Relaxed crystal structures

TlMn2OF7 (Imm2), relaxed in r2SCAN+U:
{"group": "Imm2", "cell": {"a": 6.179, "b": 6.929, "c": 6.887}, "sites": [["Tl", "2a", 0, 0, 0], ["Mn", "4c", 0.2528, 0, 0.4588], ["O", "2a", 0, 0, 0.3059], ["F", "2a", 0, 0, 0.6891], ["F", "2b", 0, 0.5, 0.1308], ["F", "2b", 0, 0.5, 0.7645], ["F", "8e", 0.2489, 0.2308, 0.9693]]}

NaMnF3 (Fddd), relaxed in r2SCAN+U:
{"group": "Fddd", "origin": 2, "cell": {"a": 6.57, "b": 9.48, "c": 18.883}, "sites": [["Na", "16g", 0.125, 0.125, 0.887], ["Mn", "16g", 0.125, 0.125, 0.712], ["F", "16e", 0.8308, 0.125, 0.125], ["F", "32h", 0.6526, 0.3478, 0.0428]]}

NaMn2F6 (Fdd2), relaxed in r2SCAN+U:
{"group": "Fdd2", "cell": {"a": 5.696, "b": 10.056, "c": 18.563}, "sites": [["Na", "8a", 0, 0, 0.887], ["Mn", "8a", 0, 0, 0.7176], ["Mn", "8a", 0, 0, 0.5452], ["F", "16b", 0.2123, -0.0215, 0.6228], ["F", "16b", -0.0033, 0.2098, 0.5433], ["F", "16b", -0.0178, -0.219, 0.7247]]}

NaMnF3 (Fdd2), relaxed in r2SCAN+U:
{"group": "Fdd2", "cell": {"a": 6.558, "b": 9.158, "c": 19.13}, "sites": [["Na", "8a", 0, 0, 0.873], ["Na", "8a", 0, 0, 0.0471], ["Mn", "8a", 0, 0, 0.696], ["Mn", "8a", 0, 0, 0.5251], ["F", "16b", 0.2094, -0.01, 0.6115], ["F", "16b", -0.0328, 0.2338, 0.5275], ["F", "16b", 0.0097, -0.2295, 0.7094]]}

NaMnF3 (Fdd2), relaxed in r2SCAN+U:
{"group": "Fdd2", "cell": {"a": 6.433, "b": 9.362, "c": 18.965}, "sites": [["Na", "8a", 0, 0, 0.88], ["Na", "8a", 0, 0, 0.2035], ["Mn", "8a", 0, 0, 0.7106], ["Mn", "8a", 0, 0, 0.5411], ["F", "16b", 0.2162, -0.0167, 0.6289], ["F", "16b", -0.0145, 0.2235, 0.5348], ["F", "16b", -0.0086, -0.2351, 0.7146]]}

AgMnF3 (Pnma), relaxed in r2SCAN+U:
{"group": "Pnma", "cell": {"a": 5.815, "b": 8.123, "c": 5.711}, "sites": [["Ag", "4c", 0.0499, 0.25, 0.9849], ["Mn", "4b", 0, 0, 0.5], ["F", "4c", 0.4683, 0.25, 0.1021], ["F", "8d", 0.2953, 0.0535, 0.7025]]}

TlMnF3 (Pm-3m), relaxed in HSE06:
{"group": "Pm-3m", "cell": {"a": 4.271}, "sites": [["Tl", "1b", 0.5, 0.5, 0.5], ["Mn", "1a", 0, 0, 0], ["F", "3d", 0.5, 0, 0]]}
